Relaxed structures: P42/mnm IrO2(100) on Pm-3m BaZrO3(100)

6 cells of IrO2(100) on 5 of BaZrO3(100), with [001] along [012]; the film is strained by +4.9% and −1.0% in the plane and −3.1% along its normal. The learned potential PET-MAD placed the film on the substrate, for up to three pairs of terminations. DFT then relaxed up to 6 Å on each side of the interface, with the rest of the substrate held and the rest of the film rigid, and the same atoms of each slab alone.

The interface (25 Ba, 36 Ir, 147 O and 25 Zr atoms), relaxed in r2SCAN+rVV10:
233
Lattice="4.1947 8.3894 0 -8.3894 4.1947 0 0 0 48" pbc="T T F"
O -2.106 2.092 7.287
O -6.301 6.287 7.287
O -2.106 6.287 7.287
O 2.089 6.287 7.287
O -2.106 10.481 7.287
Ba -8.383 4.197 7.437
Ba -4.188 4.197 7.437
Ba 0.007 4.197 7.437
Ba -4.188 8.392 7.437
Ba 0.007 8.392 7.437
Zr -2.097 2.097 9.328
Zr -6.291 6.291 9.328
Zr -2.097 6.291 9.328
Zr 2.098 6.291 9.328
Zr -2.097 10.486 9.328
O -0.001 2.091 9.354
O -6.294 4.192 9.354
O -2.1 4.192 9.354
O 2.095 4.192 9.354
O -4.196 6.285 9.354
O -0.001 6.285 9.354
O -2.1 8.387 9.354
O 2.095 8.387 9.354
O -4.196 10.48 9.354
O -0.001 10.48 9.354
Ba 0 -0.001 11.501
O -2.098 2.096 11.479
Ba -4.195 4.194 11.501
Ba 0 4.194 11.501
O -6.293 6.29 11.479
O -2.098 6.29 11.479
O 2.097 6.29 11.479
Ba -4.194 8.389 11.501
Ba 0 8.389 11.501
O -2.098 10.485 11.479
O -4.195 2.097 13.568
Zr -2.097 2.097 13.568
O 0 2.097 13.568
O -6.292 4.195 13.568
O -2.097 4.195 13.568
O 2.097 4.195 13.568
Zr -6.292 6.292 13.568
O -4.195 6.292 13.568
Zr -2.097 6.292 13.568
O 0 6.292 13.568
Zr 2.097 6.292 13.568
O -2.097 8.389 13.568
O 2.097 8.389 13.568
O -4.195 10.487 13.568
Zr -2.097 10.487 13.568
Ba 0 0 15.665
O -2.097 2.097 15.665
Ba -4.195 4.195 15.665
Ba 0 4.195 15.665
O -6.292 6.292 15.665
O -2.097 6.292 15.665
O 2.097 6.292 15.665
Ba -4.195 8.389 15.665
Ba 0 8.389 15.665
O -2.097 10.487 15.665
O -4.195 2.097 17.763
Zr -2.097 2.097 17.763
O 0 2.097 17.763
O -6.292 4.195 17.763
O -2.097 4.195 17.763
O 2.097 4.195 17.763
Zr -6.292 6.292 17.763
O -4.195 6.292 17.763
Zr -2.097 6.292 17.763
O 0 6.292 17.763
Zr 2.097 6.292 17.763
O -2.097 8.389 17.763
O 2.097 8.389 17.763
O -4.195 10.487 17.763
Zr -2.097 10.487 17.763
Ba 0 0 19.86
O -2.097 2.097 19.86
Ba -4.195 4.195 19.86
Ba 0 4.195 19.86
O -6.292 6.292 19.86
O -2.097 6.292 19.86
O 2.097 6.292 19.86
Ba -4.195 8.389 19.86
Ba 0 8.389 19.86
O -2.097 10.487 19.86
O -2.095 8.384 21.837
O -4.192 2.139 21.914
O -4.191 6.271 21.901
Zr 2.092 6.294 21.917
O -6.28 8.381 21.907
O 2.078 8.398 21.929
O -4.195 10.492 21.93
Zr -2.096 10.477 21.948
Zr -2.103 2.12 21.955
O 0.012 2.1 21.968
O -6.299 4.183 21.997
O -2.081 4.227 22
Zr -6.28 6.281 21.959
Zr -2.11 6.324 21.971
O -0.022 6.296 21.978
Ba -0.052 0.032 24.022
O -2.136 2.102 24.039
Ba 0.036 4.171 24.029
O 2.095 6.241 23.971
Ba -4.257 8.404 23.981
Ba 0.051 8.413 23.999
O -2.052 10.191 24.037
Ba -4.167 4.213 24.074
O -6.135 6.328 24.098
O -2.303 6.571 24.225
O -6.306 4.175 25.746
O 0.067 6.418 25.673
O -4.23 10.39 25.675
O -1.987 4.25 25.76
O 2.208 8.396 25.89
O -0.014 2.089 26.018
O -4.254 2.156 26.025
O 2.027 4.162 26.045
Zr 2.15 6.296 25.969
Zr -2.172 10.592 26.042
Zr -2.208 2.087 26.118
Zr -1.848 6.141 26.234
Zr -6.484 6.282 26.16
O -3.82 6.018 27.046
O -2.184 8.602 27.131
O -3.18 10.915 27.988
O -1.917 2.988 28.061
O -6.183 5.43 28.116
O -0.583 5.869 28.093
O -4.762 8.23 28.223
O 0.952 8.639 28.167
Ir -4.572 6.371 28.785
Ir -3.124 9.076 28.762
Ir -5.991 3.579 28.937
Ir -0.459 4.073 28.907
Ir -1.823 1.228 29.001
Ir 0.969 6.859 28.957
O -4.423 4.533 29.618
O 1.14 5.062 29.644
O -3.016 7.26 29.577
O -1.642 10.088 29.626
O -0.273 2.27 29.688
O 2.553 7.786 29.692
O -3.155 2.057 30.143
O -0.449 7.703 30.066
O -7.32 4.103 30.196
O -1.71 4.817 30.166
O -4.396 9.664 30.244
O -5.811 6.877 30.26
Ir -3.196 3.84 31.007
Ir -7.372 5.898 31.038
Ir -1.803 6.635 30.995
Ir -5.961 8.678 31.027
Ir -0.418 9.432 31.012
Ir -4.566 11.445 31.057
O -0.494 0.694 31.868
O -4.692 2.84 31.871
O 0.914 3.5 31.865
O -3.279 5.618 31.873
O 2.315 6.281 31.879
O -1.905 8.419 31.863
O -1.882 3.157 32.322
O -0.484 5.965 32.31
O 0.914 8.749 32.312
O -6.064 5.252 32.362
O -4.668 8.055 32.373
O -3.256 10.85 32.377
Ir -1.784 1.361 33.182
Ir -5.97 3.465 33.206
Ir -0.385 4.16 33.179
Ir -4.572 6.257 33.2
Ir 1.013 6.957 33.181
Ir -3.177 9.053 33.205
O -0.27 2.357 34.018
O -4.465 4.455 34.018
O 1.128 5.154 34.018
O -3.066 7.251 34.018
O 2.527 7.95 34.018
O -1.668 10.048 34.018
O -3.067 2.01 34.531
O -7.262 4.108 34.531
O -1.669 4.807 34.531
O -5.863 6.904 34.531
O -0.27 7.603 34.531
O -4.465 9.701 34.531
Ir -3.182 3.819 35.359
Ir -7.376 5.916 35.359
Ir -1.783 6.615 35.359
Ir -5.978 8.713 35.359
Ir -0.385 9.412 35.359
Ir -4.58 11.509 35.359
O -0.475 0.716 36.239
O -4.67 2.813 36.239
O 0.923 3.513 36.239
O -3.272 5.61 36.239
O 2.321 6.309 36.239
O -1.873 8.406 36.239
O -1.862 3.159 36.654
O -6.057 5.256 36.654
O -0.464 5.955 36.654
O -4.659 8.052 36.654
O 0.934 8.751 36.654
O -3.261 10.849 36.654
Ir -1.784 1.373 37.537
Ir -5.979 3.47 37.537
Ir -0.386 4.169 37.537
Ir -4.581 6.266 37.537
Ir 1.012 6.966 37.537
Ir -3.183 9.063 37.537
O -0.364 2.41 38.485
O -4.559 4.507 38.485
O 1.034 5.206 38.485
O -3.16 7.304 38.485
O 2.433 8.003 38.485
O -1.762 10.1 38.485
O -3.081 2.022 38.832
O -7.276 4.12 38.832
O -1.683 4.819 38.832
O -5.878 6.916 38.832
O -0.285 7.615 38.832
O -4.479 9.713 38.832
Ir -3.205 3.837 39.676
Ir -7.4 5.934 39.676
Ir -1.807 6.633 39.676
Ir -6.002 8.731 39.676
Ir -0.409 9.43 39.676
Ir -4.604 11.527 39.676
O -0.179 0.579 40.695
O -4.374 2.676 40.695
O 1.219 3.375 40.695
O -2.976 5.473 40.695
O 2.617 6.172 40.695
O -1.578 8.269 40.695

The strained slab of P42/mnm IrO2(100) alone (36 Ir and 72 O atoms), relaxed in r2SCAN+rVV10:
108
Lattice="4.1947 8.3894 0 -8.3894 4.1947 0 0 0 25.92" pbc="T T F"
O -1.723 3.105 6.626
O -5.918 5.201 6.626
O -0.325 5.901 6.627
O -4.52 7.998 6.627
O 1.074 8.698 6.626
O -3.122 10.794 6.626
Ir -1.828 1.409 7.578
Ir -6.023 3.506 7.579
Ir -0.43 4.206 7.578
Ir -4.625 6.302 7.579
Ir 0.968 7.002 7.579
Ir -3.227 9.099 7.578
O -0.316 2.401 8.412
O -4.511 4.498 8.412
O 1.082 5.198 8.411
O -3.113 7.294 8.411
O 2.48 7.994 8.412
O -1.715 10.091 8.412
O -3.218 2.104 8.74
O -7.413 4.201 8.74
O -1.82 4.901 8.74
O -6.015 6.997 8.74
O -0.422 7.697 8.74
O -4.617 9.794 8.74
Ir -3.215 3.85 9.711
Ir -7.41 5.947 9.711
Ir -1.817 6.647 9.711
Ir -6.012 8.744 9.711
Ir -0.418 9.443 9.711
Ir -4.614 11.54 9.711
O -0.477 0.732 10.604
O -4.671 2.831 10.604
O 0.921 3.529 10.604
O -3.273 5.627 10.604
O 2.32 6.325 10.604
O -1.875 8.424 10.604
O -1.874 3.18 10.993
O -6.069 5.277 10.994
O -0.476 5.976 10.993
O -4.671 8.074 10.994
O 0.922 8.773 10.994
O -3.273 10.87 10.993
Ir -1.8 1.395 11.878
Ir -5.995 3.492 11.878
Ir -0.402 4.191 11.878
Ir -4.597 6.288 11.878
Ir 0.996 6.987 11.878
Ir -3.199 9.085 11.878
O -0.293 2.389 12.705
O -4.488 4.486 12.705
O 1.105 5.185 12.705
O -3.09 7.283 12.705
O 2.503 7.982 12.705
O -1.691 10.079 12.705
O -3.09 2.042 13.218
O -7.285 4.139 13.218
O -1.692 4.838 13.218
O -5.887 6.936 13.218
O -0.294 7.635 13.218
O -4.488 9.732 13.218
Ir -3.205 3.85 14.046
Ir -7.4 5.948 14.046
Ir -1.807 6.647 14.046
Ir -6.001 8.744 14.046
Ir -0.408 9.443 14.046
Ir -4.603 11.541 14.046
O -0.498 0.748 14.926
O -4.693 2.845 14.926
O 0.9 3.544 14.926
O -3.295 5.641 14.926
O 2.298 6.34 14.926
O -1.897 8.438 14.926
O -1.886 3.19 15.341
O -6.08 5.287 15.341
O -0.487 5.986 15.341
O -4.682 8.084 15.341
O 0.911 8.783 15.341
O -3.284 10.88 15.341
Ir -1.808 1.404 16.224
Ir -6.002 3.501 16.224
Ir -0.409 4.2 16.224
Ir -4.604 6.298 16.224
Ir 0.989 6.997 16.224
Ir -3.206 9.094 16.224
O -0.387 2.441 17.172
O -4.582 4.538 17.172
O 1.011 5.238 17.172
O -3.184 7.335 17.172
O 2.409 8.034 17.172
O -1.786 10.132 17.172
O -3.104 2.054 17.519
O -7.299 4.151 17.519
O -1.706 4.85 17.519
O -5.901 6.948 17.519
O -0.308 7.647 17.519
O -4.503 9.744 17.519
Ir -3.229 3.868 18.363
Ir -7.423 5.966 18.363
Ir -1.831 6.665 18.363
Ir -6.025 8.762 18.363
Ir -0.432 9.461 18.363
Ir -4.627 11.559 18.363
O -0.203 0.61 19.382
O -4.397 2.708 19.382
O 1.196 3.407 19.382
O -2.999 5.504 19.382
O 2.594 6.203 19.382
O -1.601 8.301 19.382

The interface (25 Ba, 36 Ir, 147 O and 25 Zr atoms), relaxed in r2SCAN+rVV10:
233
Lattice="4.1947 8.3894 0 -8.3894 4.1947 0 0 0 48" pbc="T T F"
O 0.002 2.095 6.927
O -6.289 4.192 6.928
O -2.094 4.192 6.928
O -4.192 6.289 6.927
O 0.002 6.289 6.927
O -6.289 8.387 6.928
O -2.094 8.387 6.928
O 2.101 8.387 6.928
O -4.192 10.484 6.927
O 0.002 10.484 6.927
Zr -2.099 2.093 6.954
Zr -6.294 6.288 6.954
Zr -2.099 6.288 6.954
Zr 2.096 6.288 6.954
Zr -2.099 10.483 6.954
O -2.095 2.096 8.937
Ba -4.197 4.192 8.862
Ba -0.002 4.192 8.862
O -6.29 6.29 8.937
O -2.095 6.29 8.937
O 2.1 6.291 8.937
Ba -4.197 8.387 8.862
Ba -0.002 8.387 8.862
Ba 4.193 8.387 8.862
O -2.095 10.485 8.937
O 0.001 2.095 11.048
O -6.289 4.194 11.049
O -2.094 4.194 11.049
O -4.193 6.289 11.048
O 0.001 6.289 11.048
O -6.289 8.388 11.049
O -2.094 8.388 11.049
O 2.1 8.388 11.049
O -4.193 10.484 11.048
O 0.001 10.484 11.048
Zr -2.1 2.096 11.057
Zr -6.294 6.291 11.057
Zr -2.1 6.291 11.057
Zr 2.095 6.291 11.057
Zr -2.1 10.486 11.057
Ba 0 0 13.132
O -2.097 2.097 13.132
Ba -4.195 4.195 13.132
Ba 0 4.195 13.132
O -6.292 6.292 13.132
O -2.097 6.292 13.132
O 2.097 6.292 13.132
Ba -4.195 8.389 13.132
Ba 0 8.389 13.132
O -2.097 10.487 13.132
O -4.195 2.097 15.229
Zr -2.097 2.097 15.229
O 0 2.097 15.229
O -6.292 4.195 15.229
O -2.097 4.195 15.229
O 2.097 4.195 15.229
Zr -6.292 6.292 15.229
O -4.195 6.292 15.229
Zr -2.097 6.292 15.229
O 0 6.292 15.229
Zr 2.097 6.292 15.229
O -2.097 8.389 15.229
O 2.097 8.389 15.229
O -4.195 10.487 15.229
Zr -2.097 10.487 15.229
Ba 0 0 17.327
O -2.097 2.097 17.327
Ba -4.195 4.195 17.327
Ba 0 4.195 17.327
O -6.292 6.292 17.327
O -2.097 6.292 17.327
O 2.097 6.292 17.327
Ba -4.195 8.389 17.327
Ba 0 8.389 17.327
O -2.097 10.487 17.327
O -4.195 2.097 19.424
Zr -2.097 2.097 19.424
O 0 2.097 19.424
O -6.292 4.195 19.424
O -2.097 4.195 19.424
O 2.097 4.195 19.424
Zr -6.292 6.292 19.424
O -4.195 6.292 19.424
Zr -2.097 6.292 19.424
O 0 6.292 19.424
Zr 2.097 6.292 19.424
O -2.097 8.389 19.424
O 2.097 8.389 19.424
O -4.195 10.487 19.424
Zr -2.097 10.487 19.424
O -2.072 2.076 21.5
Ba -8.384 4.192 21.526
Ba -4.193 4.208 21.52
Ba -0.002 4.208 21.529
O -6.303 6.27 21.514
O -2.098 6.295 21.515
O 2.125 6.316 21.536
Ba -4.192 8.388 21.529
Ba 0.002 8.372 21.529
O -2.147 10.513 21.512
O -4.194 2.111 23.439
O -6.288 8.394 23.546
Zr -2.109 2.097 23.641
O -0.022 2.062 23.63
O -2.074 4.207 23.608
O -2.124 8.396 23.575
O -6.304 4.201 23.684
Zr -6.295 6.308 23.669
O -4.206 6.281 23.661
Zr -2.097 6.311 23.693
O 0.013 6.309 23.654
Zr 2.116 6.285 23.707
O 2.106 8.377 23.707
O -4.173 10.525 23.733
Zr -2.081 10.468 23.661
O -2.343 2.124 25.64
Ba -4.209 4.157 25.619
Ba -0.03 4.219 25.623
Ba -8.298 4.254 25.652
O -6.439 6.389 25.688
O -2.1 6.365 25.714
Ba -4.23 8.352 25.741
Ba 0.066 8.382 25.726
O -1.8 10.476 25.674
O 2.124 6.122 25.754
O -1.202 2.197 28.149
O -5.548 4.303 28.132
O 0.044 5.026 28.175
O -4.205 7.13 28.212
O 1.423 7.901 28.174
O -2.856 9.912 28.221
Ir 1.379 6.147 29.086
Ir -1.475 10.99 29.114
Ir -0.013 3.336 29.177
Ir -4.27 5.411 29.159
Ir -2.867 8.197 29.162
Ir 2.759 8.945 29.165
O 0.054 1.539 30.027
O -4.162 3.611 29.96
O 1.477 4.349 29.975
O -2.758 6.405 29.983
O 2.865 7.146 29.963
O -1.357 9.196 29.964
O -1.473 4.018 30.276
O -5.662 6.139 30.302
O -0.012 6.804 30.301
O -4.253 8.929 30.31
O 1.31 9.65 30.27
O -2.836 11.722 30.306
Ir -2.856 2.975 31.27
Ir -7.027 5.075 31.291
Ir -1.439 5.761 31.262
Ir -5.636 7.88 31.281
Ir -0.045 8.563 31.261
Ir -4.237 10.676 31.271
O 1.297 2.662 32.174
O -2.902 4.756 32.162
O 2.699 5.46 32.172
O -1.493 7.538 32.163
O 4.097 8.251 32.175
O -0.115 10.34 32.161
O -1.508 2.31 32.555
O -5.688 4.403 32.561
O -0.1 5.101 32.552
O -4.296 7.2 32.558
O 1.296 7.903 32.55
O -2.9 9.996 32.554
Ir -0.031 3.32 33.441
Ir -4.22 5.416 33.442
Ir 1.37 6.117 33.438
Ir -2.823 8.21 33.438
Ir 2.766 8.913 33.441
Ir -1.427 11.006 33.44
O 0.08 1.517 34.268
O -4.115 3.614 34.268
O 1.478 4.313 34.268
O -2.717 6.41 34.268
O 2.876 7.11 34.268
O -1.318 9.207 34.268
O -1.319 3.966 34.781
O -5.514 6.064 34.781
O 0.079 6.763 34.781
O -4.116 8.86 34.781
O 1.478 9.559 34.781
O -2.717 11.656 34.781
Ir -2.832 2.978 35.608
Ir -7.027 5.076 35.608
Ir -1.434 5.775 35.608
Ir -5.629 7.872 35.608
Ir -0.035 8.571 35.608
Ir -4.23 10.669 35.608
O 1.273 2.672 36.489
O -2.922 4.769 36.489
O 2.671 5.468 36.489
O -1.524 7.566 36.489
O 4.069 8.265 36.489
O -0.125 10.362 36.489
O -1.513 2.318 36.904
O -5.707 4.415 36.904
O -0.115 5.114 36.904
O -4.309 7.212 36.904
O 1.284 7.911 36.904
O -2.911 10.008 36.904
Ir -0.036 3.328 37.786
Ir -4.231 5.426 37.786
Ir 1.362 6.125 37.786
Ir -2.833 8.222 37.786
Ir 2.76 8.921 37.786
Ir -1.435 11.019 37.786
O -0.014 1.569 38.735
O -4.209 3.666 38.735
O 1.384 4.366 38.735
O -2.811 6.463 38.735
O 2.782 7.162 38.735
O -1.413 9.259 38.735
O -1.333 3.978 39.081
O -5.528 6.076 39.081
O 0.065 6.775 39.081
O -4.13 8.872 39.081
O 1.463 9.571 39.081
O -2.731 11.669 39.081
Ir -2.856 2.996 39.925
Ir -7.051 5.094 39.925
Ir -1.458 5.793 39.925
Ir -5.652 7.89 39.925
Ir -0.059 8.589 39.925
Ir -4.254 10.687 39.925
O -2.626 4.632 40.945
O -6.821 6.729 40.945
O -1.228 7.429 40.945
O -5.423 9.526 40.945
O 0.17 10.225 40.945
O -4.024 12.322 40.945
